Relaxed structures from a DFT study of interstitial H near the interface of amorphous HfO2 on amorphous InGaZn4O7

They can include metastable forms and reference structures, such as a clean host or a free molecule. Learned potentials proposed many of the starting structures, and made any amorphous part.

A periodic cell (Ga22HHf80In22O314Zn88, charge -1), relaxed in HSE06:
527
Lattice="11 11 0 -11 11 0 0 0 26.5684" pbc="T T T"
O -6.612 8.616 0.138
O -0.01 18.127 0.547
O -0.211 7.104 0.564
O 2.955 17.488 0.63
O 2.677 6.615 0.739
In 1.507 2.537 0.823
In 1.496 13.521 0.829
O -4.23 8.959 0.919
O 6.803 8.989 0.878
O -1.296 9.531 0.893
O -1.253 20.511 0.894
Zn 0.131 10.834 1.014
Zn -3.667 7.091 1.11
Zn -3.638 18.121 1.073
Zn 0.185 21.808 1.054
O -4.842 5.533 1.315
Zn 2.851 8.465 1.268
O -4.776 16.598 1.33
Zn -8.148 8.377 1.414
O 1.876 10.057 1.387
Zn -5.085 12.796 1.443
Zn 5.909 12.772 1.379
O 1.313 15.481 1.446
O 1.238 4.468 1.465
O -9.135 9.972 1.54
In 8.011 10.528 1.529
O -5.826 10.971 1.534
O 5.155 10.961 1.48
In -3.034 10.514 1.568
Zn 4.343 5.964 1.79
Zn 4.411 17.037 1.947
O -0.108 1.6 2.014
O -0.127 12.611 2.01
Zn -0.863 7.957 2.204
Zn -7.669 11.081 2.173
Zn 3.334 11.092 2.154
Zn -0.806 18.93 2.176
O -3.178 12.437 2.285
O 7.842 12.441 2.254
Zn 5.58 9.182 2.447
Zn -5.46 9.153 2.497
O -8.353 12.894 2.459
O 2.628 12.887 2.472
O 5.416 14.182 2.596
O -5.596 14.257 2.575
Ga -1.678 2.369 2.742
O -2.112 4.124 2.685
Zn -4.091 4.349 2.695
O 4.274 7.844 2.708
O -2.096 15.125 2.704
Zn -4.083 15.419 2.689
O -2.593 7.247 2.804
Ga -1.694 13.367 2.76
O -2.542 18.256 2.782
O -6.767 7.817 2.862
Zn 1.497 5.208 3.189
Zn 1.479 16.173 3.197
O 3.47 5.479 3.572
O -3.947 9.959 3.582
O 7.067 9.973 3.554
O 3.463 16.432 3.611
Zn 1.005 1.87 3.707
O 0.11 6.491 3.685
Zn 0.988 12.859 3.712
In -7.251 14.248 3.724
In 3.744 14.22 3.728
O 0.127 17.501 3.671
O -0.711 9.158 3.935
O -0.727 20.171 3.933
O -7.015 10.587 4.03
O 3.985 10.57 3.998
In -1.968 5.697 4.124
In -1.951 16.707 4.123
O 1.749 3.551 4.43
Ga 3.761 7.179 4.376
Zn 8.214 8.65 4.374
Zn -2.795 8.659 4.427
Zn -5.218 11.23 4.397
Zn 5.781 11.223 4.387
O 1.73 14.541 4.433
O -1.035 1.884 4.485
O -1.035 12.871 4.497
O -3.928 4.874 4.619
O 2.232 8.33 4.61
O -3.906 15.886 4.63
Ga 3.647 18.077 4.564
O 2.196 19.346 4.612
Zn -0.856 10.933 4.724
Zn 10.139 10.948 4.71
Ga 0.436 7.927 4.788
Ga 0.407 18.946 4.785
O -5.983 13.093 5.037
O -9.718 11.316 5.095
O 1.287 11.31 5.101
O 4.996 13.076 5.05
Ga -8.267 10.035 5.181
Ga 2.746 10.036 5.179
Zn -4.636 14.38 5.498
Zn 6.346 14.367 5.498
O 5.067 7.432 5.627
O -2.744 7.187 5.68
O -5.955 7.402 5.702
O -2.726 18.201 5.669
Zn 0.99 4.642 5.919
O -1.005 4.937 5.864
Zn 1.036 15.681 5.915
O -0.965 15.959 5.863
Zn -1.458 3.039 6.088
Zn -4.489 6.145 6.077
O -2.098 10.436 6.121
O 8.924 10.464 6.133
Zn -1.438 14.059 6.089
Zn -4.489 17.161 6.067
O 2.348 17.069 6.32
O -4.991 10.862 6.389
O 6.025 10.861 6.373
O 2.212 5.989 6.494
O 0.043 7.934 6.575
O 0.072 18.93 6.585
Ga 1.19 1.333 6.659
Ga 1.188 12.348 6.657
O -3.234 13.43 6.743
O 7.753 13.429 6.748
Zn -5.648 8.993 6.769
Zn 5.352 8.995 6.755
Zn -6.332 12.322 6.768
Zn 4.661 12.288 6.777
O 0.427 2.954 6.936
O -7.701 9.52 6.895
O 3.36 9.6 6.882
O 0.449 13.984 6.927
O -5.645 15.541 6.903
O 5.361 15.527 6.903
Ga -3.319 11.52 6.951
Ga 7.682 11.521 6.954
In -1.552 6.556 7.32
In -1.547 17.565 7.321
Zn -0.83 9.563 7.366
O -8.143 12.139 7.42
O 2.844 12.173 7.438
Zn -0.829 20.563 7.359
Zn 3.675 5.264 7.506
Zn 3.701 16.297 7.501
Zn 1.976 18.631 7.576
O 0.177 0.242 7.744
Zn 1.861 7.514 7.68
O 0.141 11.271 7.726
O -3.364 5.525 8.012
O -3.366 16.532 8.004
O -4.66 8.35 8.37
O 6.329 8.343 8.361
In -4.421 14.673 8.432
In 6.581 14.665 8.43
Ga 2.666 10.447 8.47
Ga -8.34 10.452 8.483
O -5.75 13.031 8.505
O 5.248 13.025 8.503
Zn 0.652 3.894 8.718
O -0.313 5.587 8.735
Zn 0.643 14.892 8.721
O -0.327 16.575 8.736
O -1.607 8.394 8.763
O 1.475 9.056 8.844
O -3.299 11.263 8.757
O 7.698 11.262 8.761
O -1.617 19.393 8.75
O 3.503 6.879 8.907
O 2.607 15.149 8.92
O 3.512 17.888 8.869
O 1.496 20.052 8.878
O 2.61 4.12 8.958
Zn -7.67 13.338 9.229
Zn 3.32 13.352 9.208
Ga 0.263 0.919 9.461
Zn -6.367 8.357 9.488
Zn 4.624 8.353 9.48
Ga 0.256 11.917 9.453
In -4.262 6.466 9.62
O 4.193 10.25 9.611
O -6.8 10.254 9.606
Zn -5.252 11.538 9.617
Zn 5.736 11.543 9.626
In -4.264 17.465 9.619
O -0.3 2.588 9.814
In -3.294 9.345 9.811
In 7.692 9.346 9.805
O 2.049 11.745 9.846
O -0.295 13.588 9.819
O -8.939 11.764 9.851
O 5.36 15.901 10.045
O -5.63 15.892 10.053
In -0.061 8.947 10.301
In -0.073 19.935 10.279
O -0.879 10.878 10.398
O 10.131 10.87 10.396
Zn -2.737 12.353 10.442
Zn 8.253 12.355 10.441
O -3.624 14.12 10.406
O 7.366 14.124 10.407
In 3.324 5.494 10.483
Ga -0.727 5.929 10.466
In 3.315 16.51 10.464
Ga -0.731 16.922 10.466
O -2.571 6.124 10.885
O -4.926 7.996 10.87
O 6.065 7.993 10.867
O -2.575 17.119 10.886
O 4.072 13.093 11.04
O 0.514 7.132 11.076
O -4.089 10.986 11.098
O 6.9 10.986 11.098
O -6.908 13.082 11.058
O 0.498 18.132 11.084
Zn -5.416 14.342 11.379
Zn 5.567 14.351 11.369
O -2.063 8.871 11.497
In -7.661 10.983 11.546
In 3.327 10.978 11.539
O -2.075 19.871 11.485
Zn -2.577 4.272 11.633
Zn -2.577 15.268 11.639
O -0.578 4.559 11.71
O -0.579 15.555 11.713
Zn -0.235 2.631 11.772
Zn -0.238 13.626 11.779
O -9.396 9.819 11.947
O 1.594 9.801 11.938
O 3.708 17.942 12.044
O 2.302 4.607 12.1
O 3.714 6.913 12.088
O 2.307 15.612 12.087
Zn 2.054 7.951 12.175
Zn 9.425 10.617 12.244
Zn 2.047 18.966 12.164
Zn -1.581 10.62 12.256
O -1.921 12.6 12.308
O 9.08 12.6 12.295
Zn -8.245 13.674 12.406
Zn 2.744 13.673 12.399
Zn -2.696 18.392 12.55
Zn -2.697 7.391 12.552
Ga -5.836 7.958 12.582
Ga 5.166 7.953 12.583
O -6.275 9.749 12.592
O 4.712 9.74 12.591
Zn 6.368 10.791 12.949
O 1.024 1.838 12.967
Zn -4.622 10.796 12.952
O 1.02 12.831 12.973
Zn 0.547 5.456 13.08
Zn 0.545 16.461 13.077
O -5.857 15.018 13.179
O 5.14 15.02 13.173
O -4.456 7.037 13.425
O 6.546 7.037 13.427
O -7.274 11.942 13.47
O 3.723 11.942 13.452
O -2.825 4.103 13.554
O -2.825 15.102 13.561
Zn 3.469 16.093 13.647
Zn 3.474 5.109 13.651
Zn -9.953 10.863 13.694
Zn 1.047 10.861 13.701
O 1.389 7.124 13.787
O -4.46 12.627 13.794
O 6.536 12.627 13.783
O 1.397 18.125 13.776
O -1.446 6.66 13.885
O -0.796 9.975 13.893
Ga -2.729 13.275 13.881
Ga 8.266 13.276 13.864
O -1.445 17.656 13.879
O -0.799 20.97 13.882
Zn -4.512 5.093 13.977
Zn -4.514 16.094 13.979
O -3.82 9.602 14.291
O 7.169 9.6 14.287
Zn -0.255 19.119 14.343
O 2.952 3.201 14.403
Zn -0.259 8.122 14.354
O 2.943 14.195 14.4
O -0.078 4.265 14.633
Zn -6.925 10.269 14.617
Zn 4.072 10.267 14.612
O -0.078 15.264 14.631
O -6.482 8.208 14.719
O 4.516 8.206 14.728
Hf -6.196 13.245 14.692
Hf 4.801 13.242 14.681
O -8.815 9.727 14.899
O 2.185 9.727 14.898
Hf 1.129 2.69 14.978
Hf 1.123 13.685 14.987
O -1.687 12.537 15.2
O 9.302 12.53 15.183
Hf -1.731 16.252 15.344
Hf -1.723 5.261 15.353
Hf 2.577 7.72 15.429
Hf -2.25 10.332 15.396
Hf 8.744 10.326 15.384
Hf 2.579 18.718 15.422
O 3.091 5.761 15.465
Hf -4.483 7.857 15.529
Hf 6.511 7.853 15.533
O 3.094 16.758 15.452
O -3.731 5.901 15.61
O -10.03 11.857 15.591
O 0.978 11.852 15.602
O -3.738 16.897 15.613
O -6.232 11.699 16.028
O 4.765 11.695 16.015
O 5.087 14.773 16.038
O -2.52 8.351 16.117
O -5.912 14.776 16.056
O -2.526 19.346 16.106
O -2.813 3.764 16.224
O 0.647 7.955 16.171
O -2.819 14.759 16.235
O 0.648 18.938 16.156
O -3.468 11.476 16.548
O 7.531 11.467 16.543
O -0.748 10 16.647
O -0.749 20.988 16.626
O 1.817 3.312 16.796
O 1.818 14.311 16.803
Hf -9.694 10.275 16.864
Hf 1.31 10.275 16.88
O -5.61 6.582 17.007
O 5.392 6.582 17.018
O -5.123 9.114 17.006
O 5.876 9.113 17.01
O -1.175 6.034 17.125
Hf 3.371 15.632 17.137
O -1.194 17.021 17.115
Hf 3.367 4.635 17.152
O -8.092 8.77 17.188
O 2.904 8.775 17.192
Hf 8.723 13.073 17.223
Hf -2.282 13.076 17.251
Hf -4.408 4.72 17.371
Hf -4.409 15.725 17.382
Hf -0.893 8.038 17.49
Hf -0.894 19.022 17.473
Hf -5.152 11.085 17.674
Hf 5.841 11.082 17.668
O -0.766 3.514 18.051
O -9.068 11.699 18.074
O 1.938 11.702 18.084
O -0.759 14.514 18.062
Hf -6.515 7.934 18.179
Hf 4.481 7.934 18.187
O -0.853 1.031 18.28
O 2.977 6.242 18.339
O -0.849 12.038 18.306
O -3.76 13.889 18.348
O 7.233 13.866 18.321
O 2.982 17.234 18.326
Hf 0.893 2.305 18.498
Hf 0.899 13.304 18.515
O -6.118 15.283 18.508
O 4.88 15.269 18.495
O 0.347 20.367 18.634
O -3.32 5.805 18.725
O 0.338 9.387 18.67
O -3.317 16.834 18.75
O -2.257 8.681 18.919
O -2.252 19.661 18.909
O -6.265 9.884 18.966
O 4.728 9.887 18.968
O -3.493 11.322 19.004
O 7.487 11.3 18.999
O 2.314 3.813 19.173
Hf -1.45 5.107 19.183
O -5.912 12.489 19.201
O 5.07 12.49 19.194
O 2.315 14.806 19.191
Hf -1.435 16.111 19.188
O 0.278 6.848 19.328
O 0.269 17.811 19.285
Hf -1.643 10.615 19.586
Hf 9.343 10.605 19.568
O -5.363 7.435 19.83
O 5.611 7.433 19.839
Hf 1.828 5.669 20.093
Hf -6.821 14.233 20.091
Hf 4.177 14.224 20.081
Hf 1.832 16.671 20.083
Hf -3.34 7.713 20.308
Hf 7.652 7.664 20.272
Hf -3.798 13.001 20.342
Hf 7.202 13 20.306
O -2.358 3.644 20.371
Hf 1.061 8.768 20.415
O -2.345 14.636 20.386
Hf 1.077 19.789 20.374
O 0.617 2.008 20.498
O 0.631 12.992 20.518
O -8.603 10.318 20.585
O 2.392 10.303 20.593
Hf -6.646 10.976 20.553
Hf 4.348 10.97 20.561
O 2.735 18.56 20.639
O -0.069 4.668 20.723
O 2.727 7.547 20.683
O -0.053 15.666 20.726
O 8.98 12.14 20.824
O -2.03 6.409 20.924
O -2.021 12.127 20.865
O -2.017 17.398 20.93
O -0.125 21.353 21.025
O -0.126 10.342 21.074
O -5.129 14.401 21.121
O 5.886 14.422 21.092
O 3.5 4.923 21.216
O -7.674 12.672 21.16
O 3.325 12.665 21.176
O 3.543 15.96 21.193
O -2.648 9.518 21.284
O 8.364 9.53 21.264
O -4.844 11.509 21.422
O 6.151 11.541 21.401
Hf -0.994 2.751 21.562
Hf -0.98 13.742 21.567
Hf -6.311 7.39 21.665
Hf 4.689 7.4 21.697
Hf -9.427 11.746 21.83
O -6.298 9.448 21.887
O 4.721 9.455 21.91
Hf 1.579 11.718 21.858
O -0.015 18.955 22.016
O -0.053 7.978 22.089
O 6.729 8.013 22.13
O -4.304 7.997 22.162
O 1.359 5.908 22.324
O 1.404 16.908 22.314
Hf -0.806 5.907 22.471
O 5.808 5.89 22.498
Hf -0.787 16.897 22.468
O -5.268 5.888 22.628
O 7.841 13.546 22.646
Hf -4.429 10.053 22.739
Hf 6.656 10.055 22.656
O -3.194 13.55 22.674
O -0.167 1.145 22.942
O 1.667 3.167 22.916
Hf -1.133 9.887 22.865
O 1.71 14.206 22.944
Hf -1.055 20.879 22.853
O -9.479 9.718 22.99
O 1.643 9.685 23.029
O -0.169 12.144 22.953
Hf -4.488 15.101 22.99
Hf 6.523 15.07 22.958
Hf 2.856 4.619 23.148
Hf 2.925 15.634 23.137
O -0.729 3.951 23.197
O -0.704 14.938 23.191
O -2.746 5.503 23.429
O 3.583 7.162 23.401
O -2.689 16.497 23.448
O 3.575 18.308 23.351
Hf 1.553 18.689 23.427
Hf 1.55 7.67 23.497
O 8.32 10.904 23.526
O -2.736 10.917 23.55
O -6.418 14.519 23.642
O 4.61 14.473 23.614
O -8.586 11.934 23.739
O -2.046 19.263 23.735
O -2.215 8.311 23.793
O 2.373 11.963 23.783
Hf -3.917 7.08 24.092
Hf -3.818 18.136 24.053
O -5.284 11.559 24.198
O 5.732 11.648 24.204
O 6.254 9.004 24.446
Hf 0.49 2.463 24.503
O -0.102 6.745 24.486
O -4.997 8.875 24.508
Hf 0.511 13.464 24.496
O 0.001 17.731 24.474
Hf 7.736 12.5 24.622
Hf -3.292 12.536 24.656
O 2.3 5.658 24.841
O -0.238 9.691 24.751
Hf -6.938 12.863 24.835
Hf 4.065 12.858 24.834
O 2.474 16.686 24.837
O -0.231 20.744 24.785
Zn -1.89 4.138 24.888
Zn -1.896 15.151 24.89
Hf -9.17 10.437 24.974
Hf 1.848 10.399 25.008
O -3.877 14.606 24.977
O 7.163 14.573 24.95
O -1.48 2.09 25.102
O 5.726 6.229 25.103
O -1.499 13.12 25.102
O -5.421 6.107 25.242
O 2.149 19.426 25.247
O 2.147 8.378 25.291
Hf -7.087 7.182 25.45
O 2.389 2.892 25.533
Hf 3.896 6.905 25.526
Hf -1.204 8.129 25.639
O 2.386 13.919 25.56
Hf -1.095 19.121 25.639
O -0.054 4.088 25.742
O 3.687 10.99 25.727
O -0.027 15.118 25.725
O -7.35 11.011 25.761
O -2.857 7.012 25.897
O -2.757 18.073 25.89
O 0.834 0.9 26.046
Hf 5.576 10.135 26.012
O 0.813 11.903 26.023
Hf -5.456 10.189 26.07
Zn 5.883 15.396 26.248
O -3.709 11.348 26.288
O 7.268 11.399 26.291
O -5.833 13.443 26.336
Zn -5.267 15.431 26.253
Hf 0.981 5.68 26.43
O 5.074 13.612 26.371
Hf 1.1 16.641 26.374
H 4.139 5.056 26.53
O 4.452 8.498 26.549
